Relaxed surfaces of Sr3Ir8Ge7Si (P4mm)

Miller indices refer to the conventional cell with roughly a = 4.2 Å, c = 21.1 Å. A slab's termination, or an adsorbate's site, needn't be the most stable one. Unless it was free, the lattice is the bulk crystal's, which may come from another functional.

A (001) slab with H added as an adsorbate (Ge28HIr32Si4Sr12), relaxed in r2SCAN with the first 36 atoms held:
77
Lattice="8.3304 0 0 0 8.3304 0 0 0 34.1849" pbc="T T F"
Ge 2.083 2.083 6.579
Ge 6.248 2.083 6.579
Ge 2.083 6.248 6.579
Ge 6.248 6.248 6.579
Ir 2.083 0 7.862
Ir 6.248 0 7.862
Ir 0 2.083 7.862
Ir 4.165 2.083 7.862
Ir 2.083 4.165 7.862
Ir 6.248 4.165 7.862
Ir 0 6.248 7.862
Ir 4.165 6.248 7.862
Ge 0 0 9.102
Ge 4.165 0 9.102
Ge 0 4.165 9.102
Ge 4.165 4.165 9.102
Sr 2.083 2.083 10.458
Sr 6.248 2.083 10.458
Sr 2.083 6.248 10.458
Sr 6.248 6.248 10.458
Ge 0 0 11.895
Ge 4.165 0 11.895
Ge 0 4.165 11.895
Ge 4.165 4.165 11.895
Ir 2.083 0 13.185
Ir 6.248 0 13.185
Ir 0 2.083 13.185
Ir 4.165 2.083 13.185
Ir 2.083 4.165 13.185
Ir 6.248 4.165 13.185
Ir 0 6.248 13.185
Ir 4.165 6.248 13.185
Ge 2.083 2.083 14.484
Ge 6.248 2.083 14.484
Ge 2.083 6.248 14.484
Ge 6.248 6.248 14.484
Sr 4.167 4.167 15.931
Sr 8.329 4.167 15.931
Sr 4.167 8.329 15.931
Sr 8.329 8.329 15.931
Ge 2.083 2.083 17.36
Ge 6.248 2.083 17.374
Ge 2.083 6.248 17.374
Ge 6.248 6.248 17.376
Ir 2.083 0.003 18.668
Ir 6.248 -0.001 18.676
Ir 0.003 2.083 18.668
Ir 4.163 2.083 18.668
Ir 2.083 4.163 18.668
Ir 6.248 4.166 18.676
Ir -0.001 6.248 18.676
Ir 4.166 6.248 18.676
Ge 0.003 0.003 19.964
Ge 4.162 0.003 19.964
Ge 0.003 4.162 19.964
Ge 4.162 4.162 19.964
Sr 2.083 2.083 21.387
Sr 6.248 2.083 21.356
Sr 2.083 6.248 21.356
Sr 6.248 6.248 21.392
Ge 0.012 0.012 22.781
Ge 4.153 0.012 22.781
Ge 0.012 4.153 22.781
Ge 4.153 4.153 22.781
Ir 6.248 0.012 24.033
Ir 6.248 4.153 24.033
Ir 0.012 6.248 24.033
Ir 4.153 6.248 24.033
Ir 4.18 2.083 24.065
Ir 8.316 2.083 24.065
Ir 2.083 4.18 24.065
Ir 2.083 8.316 24.065
Si 6.248 6.248 25.112
Si 2.083 2.083 25.197
Si 6.248 2.083 25.176
Si 2.083 6.248 25.176
H 2.083 2.083 26.688

A (001) slab with H added as an adsorbate (Ge28HIr32Si4Sr12), relaxed in r2SCAN with the first 40 atoms held:
77
Lattice="8.3304 0 0 0 8.3304 0 0 0 34.1849" pbc="T T F"
Si 2.083 2.083 6.602
Si 6.248 2.083 6.602
Si 2.083 6.248 6.602
Si 6.248 6.248 6.602
Ir 2.083 0 7.698
Ir 6.248 0 7.698
Ir 0 2.083 7.698
Ir 4.165 2.083 7.698
Ir 2.083 4.165 7.698
Ir 6.248 4.165 7.698
Ir 0 6.248 7.698
Ir 4.165 6.248 7.698
Ge 0 0 8.971
Ge 4.165 0 8.971
Ge 0 4.165 8.971
Ge 4.165 4.165 8.971
Sr 2.083 2.083 10.332
Sr 6.248 2.083 10.332
Sr 2.083 6.248 10.332
Sr 6.248 6.248 10.332
Ge 0 0 11.768
Ge 4.165 0 11.768
Ge 0 4.165 11.768
Ge 4.165 4.165 11.768
Ir 2.083 0 13.058
Ir 6.248 0 13.058
Ir 0 2.083 13.058
Ir 4.165 2.083 13.058
Ir 2.083 4.165 13.058
Ir 6.248 4.165 13.058
Ir 0 6.248 13.058
Ir 4.165 6.248 13.058
Ge 2.083 2.083 14.358
Ge 6.248 2.083 14.358
Ge 2.083 6.248 14.358
Ge 6.248 6.248 14.358
Sr 0 0 15.779
Sr 4.165 0 15.779
Sr 0 4.165 15.779
Sr 4.165 4.165 15.779
Ge 2.083 2.083 17.212
Ge 6.248 2.083 17.222
Ge 2.083 6.248 17.222
Ge 6.248 6.248 17.222
Ir 2.083 0.002 18.515
Ir 0.002 2.083 18.515
Ir 4.163 2.083 18.515
Ir 2.083 4.163 18.515
Ir 6.248 4.166 18.519
Ir 4.166 6.248 18.519
Ir 8.329 6.248 18.519
Ir 6.248 8.329 18.519
Ge 0.002 0.002 19.81
Ge 4.163 0.002 19.81
Ge 0.002 4.163 19.81
Ge 4.163 4.163 19.81
Sr 2.083 2.083 21.229
Sr 6.248 2.083 21.196
Sr 2.083 6.248 21.196
Sr 6.248 6.248 21.232
Ge 0.012 0.012 22.608
Ge 4.153 0.012 22.608
Ge 0.012 4.153 22.608
Ge 4.153 4.153 22.608
Ir 6.248 0.016 23.827
Ir 6.248 4.149 23.827
Ir 0.016 6.248 23.827
Ir 4.149 6.248 23.827
Ir 4.189 2.083 23.869
Ir 8.307 2.083 23.869
Ir 2.083 4.189 23.869
Ir 2.083 8.307 23.869
Ge 2.083 2.083 25.115
Ge 6.248 6.248 25.097
Ge 6.248 2.083 25.171
Ge 2.083 6.248 25.171
H 2.083 2.083 26.648

A (001) slab with CO added as an adsorbate (CGe28Ir32OSi4Sr12), relaxed in r2SCAN with the first 36 atoms held:
78
Lattice="8.3304 0 0 0 8.3304 0 0 0 34.1849" pbc="T T F"
Ge 2.083 2.083 6.579
Ge 6.248 2.083 6.579
Ge 2.083 6.248 6.579
Ge 6.248 6.248 6.579
Ir 2.083 0 7.862
Ir 6.248 0 7.862
Ir 0 2.083 7.862
Ir 4.165 2.083 7.862
Ir 2.083 4.165 7.862
Ir 6.248 4.165 7.862
Ir 0 6.248 7.862
Ir 4.165 6.248 7.862
Ge 0 0 9.102
Ge 4.165 0 9.102
Ge 0 4.165 9.102
Ge 4.165 4.165 9.102
Sr 2.083 2.083 10.458
Sr 6.248 2.083 10.458
Sr 2.083 6.248 10.458
Sr 6.248 6.248 10.458
Ge 0 0 11.895
Ge 4.165 0 11.895
Ge 0 4.165 11.895
Ge 4.165 4.165 11.895
Ir 2.083 0 13.185
Ir 6.248 0 13.185
Ir 0 2.083 13.185
Ir 4.165 2.083 13.185
Ir 2.083 4.165 13.185
Ir 6.248 4.165 13.185
Ir 0 6.248 13.185
Ir 4.165 6.248 13.185
Ge 2.083 2.083 14.484
Ge 6.248 2.083 14.484
Ge 2.083 6.248 14.484
Ge 6.248 6.248 14.484
Sr -0.001 -0.001 15.924
Sr 4.166 -0.001 15.924
Sr -0.001 4.166 15.924
Sr 4.166 4.166 15.924
Ge 2.083 2.083 17.363
Ge 6.248 2.083 17.364
Ge 2.083 6.248 17.364
Ge 6.248 6.248 17.359
Ir 2.083 0.001 18.663
Ir 0 2.083 18.663
Ir 4.165 2.083 18.663
Ir 2.083 4.165 18.663
Ir 6.248 4.167 18.659
Ir 4.167 6.248 18.659
Ir 8.329 6.248 18.659
Ir 6.248 8.329 18.659
Ge 4.167 4.167 19.956
Ge 8.329 4.167 19.956
Ge 4.167 8.329 19.956
Ge 8.329 8.329 19.956
Sr 6.248 2.083 21.348
Sr 2.083 6.248 21.348
Sr 2.083 2.083 21.367
Sr 6.248 6.248 21.383
Ge 0.021 0.021 22.765
Ge 4.144 0.021 22.765
Ge 0.021 4.145 22.764
Ge 4.144 4.145 22.764
Ir 6.248 0.009 24.011
Ir 6.248 4.157 24.011
Ir 0.008 6.248 24.011
Ir 4.157 6.248 24.011
Ir 4.189 2.083 24.072
Ir 8.306 2.083 24.072
Ir 2.083 4.19 24.072
Ir 2.083 8.307 24.072
Si 2.083 2.083 25.099
Si 6.248 6.248 25.088
Si 6.248 2.083 25.177
Si 2.083 6.248 25.177
C 2.083 2.088 26.966
O 2.083 2.09 28.105

A (001) slab with CO added as an adsorbate (CGe28Ir32OSi4Sr12), relaxed in r2SCAN with the first 40 atoms held:
78
Lattice="8.3304 0 0 0 8.3304 0 0 0 34.1849" pbc="T T F"
Si 2.083 2.083 6.602
Si 6.248 2.083 6.602
Si 2.083 6.248 6.602
Si 6.248 6.248 6.602
Ir 2.083 0 7.698
Ir 6.248 0 7.698
Ir 0 2.083 7.698
Ir 4.165 2.083 7.698
Ir 2.083 4.165 7.698
Ir 6.248 4.165 7.698
Ir 0 6.248 7.698
Ir 4.165 6.248 7.698
Ge 0 0 8.971
Ge 4.165 0 8.971
Ge 0 4.165 8.971
Ge 4.165 4.165 8.971
Sr 2.083 2.083 10.332
Sr 6.248 2.083 10.332
Sr 2.083 6.248 10.332
Sr 6.248 6.248 10.332
Ge 0 0 11.768
Ge 4.165 0 11.768
Ge 0 4.165 11.768
Ge 4.165 4.165 11.768
Ir 2.083 0 13.058
Ir 6.248 0 13.058
Ir 0 2.083 13.058
Ir 4.165 2.083 13.058
Ir 2.083 4.165 13.058
Ir 6.248 4.165 13.058
Ir 0 6.248 13.058
Ir 4.165 6.248 13.058
Ge 2.083 2.083 14.358
Ge 6.248 2.083 14.358
Ge 2.083 6.248 14.358
Ge 6.248 6.248 14.358
Sr 0 0 15.779
Sr 4.165 0 15.779
Sr 0 4.165 15.779
Sr 4.165 4.165 15.779
Ge 2.083 2.09 17.23
Ge 6.246 2.089 17.229
Ge 2.083 6.24 17.23
Ge 6.246 6.241 17.229
Ir 2.082 0 18.508
Ir 6.246 0 18.506
Ir 4.164 2.085 18.528
Ir 8.329 2.084 18.525
Ir 2.082 4.165 18.542
Ir 6.247 4.165 18.535
Ir 4.164 6.246 18.528
Ir 8.329 6.246 18.525
Ge 0 0 19.808
Ge 4.162 0 19.813
Ge 4.17 4.165 19.829
Ge 8.325 4.165 19.825
Sr 2.08 2.038 21.231
Sr 6.247 2.04 21.241
Sr 2.08 6.292 21.231
Sr 6.247 6.291 21.241
Ge 4.197 4.165 22.543
Ge 8.304 4.165 22.532
Ge 0.061 0 22.716
Ge 4.067 0 22.719
Ir 2.087 4.165 23.686
Ir 6.253 4.165 23.832
Ir 6.236 0 23.861
Ir 0.012 2.128 23.868
Ir 4.16 2.11 23.88
Ir 0.012 6.202 23.868
Ir 4.16 6.22 23.88
Ir 2.035 0 24.259
Ge 6.255 2.093 25.138
Ge 6.255 6.237 25.138
Ge 2.121 2.362 25.251
Ge 2.121 5.968 25.251
C 1.479 0 26.058
O 1.094 0 27.144

A (001) slab with CO added as an adsorbate (CGe28Ir32OSi4Sr12), relaxed in r2SCAN with the first 36 atoms held:
78
Lattice="8.3304 0 0 0 8.3304 0 0 0 34.1849" pbc="T T F"
Ge 2.083 2.083 6.579
Ge 6.248 2.083 6.579
Ge 2.083 6.248 6.579
Ge 6.248 6.248 6.579
Ir 2.083 0 7.862
Ir 6.248 0 7.862
Ir 0 2.083 7.862
Ir 4.165 2.083 7.862
Ir 2.083 4.165 7.862
Ir 6.248 4.165 7.862
Ir 0 6.248 7.862
Ir 4.165 6.248 7.862
Ge 0 0 9.102
Ge 4.165 0 9.102
Ge 0 4.165 9.102
Ge 4.165 4.165 9.102
Sr 2.083 2.083 10.458
Sr 6.248 2.083 10.458
Sr 2.083 6.248 10.458
Sr 6.248 6.248 10.458
Ge 0 0 11.895
Ge 4.165 0 11.895
Ge 0 4.165 11.895
Ge 4.165 4.165 11.895
Ir 2.083 0 13.185
Ir 6.248 0 13.185
Ir 0 2.083 13.185
Ir 4.165 2.083 13.185
Ir 2.083 4.165 13.185
Ir 6.248 4.165 13.185
Ir 0 6.248 13.185
Ir 4.165 6.248 13.185
Ge 2.083 2.083 14.484
Ge 6.248 2.083 14.484
Ge 2.083 6.248 14.484
Ge 6.248 6.248 14.484
Sr -0.001 0 15.925
Sr 4.167 0 15.925
Sr -0.001 4.165 15.924
Sr 4.167 4.165 15.924
Ge 2.084 2.091 17.364
Ge 6.249 2.086 17.367
Ge 2.084 6.239 17.364
Ge 6.249 6.245 17.367
Ir 2.084 0 18.641
Ir 6.249 0 18.656
Ir 0.002 2.084 18.665
Ir 4.166 2.084 18.665
Ir 2.084 4.165 18.682
Ir 6.249 4.165 18.668
Ir 0.002 6.246 18.665
Ir 4.166 6.246 18.665
Ge 0.009 0 19.949
Ge 4.159 0 19.95
Ge 4.173 4.165 19.966
Ge 8.325 4.165 19.966
Sr 2.084 2.041 21.365
Sr 6.249 2.045 21.368
Sr 2.084 6.289 21.365
Sr 6.249 6.286 21.368
Ge 4.203 4.165 22.682
Ge 8.297 4.165 22.682
Ge 0.081 0 22.843
Ge 4.087 0 22.843
Ir 2.085 4.165 23.855
Ir 6.25 0 24.037
Ir 0.004 2.109 24.046
Ir 4.165 2.109 24.047
Ir 6.25 4.165 24.025
Ir 0.004 6.221 24.046
Ir 4.165 6.221 24.047
Ir 2.083 0 24.434
Si 6.25 2.091 25.129
Si 6.25 6.24 25.129
Si 2.085 2.318 25.189
Si 2.085 6.012 25.189
C 2.07 0 26.32
O 2.06 0 27.47
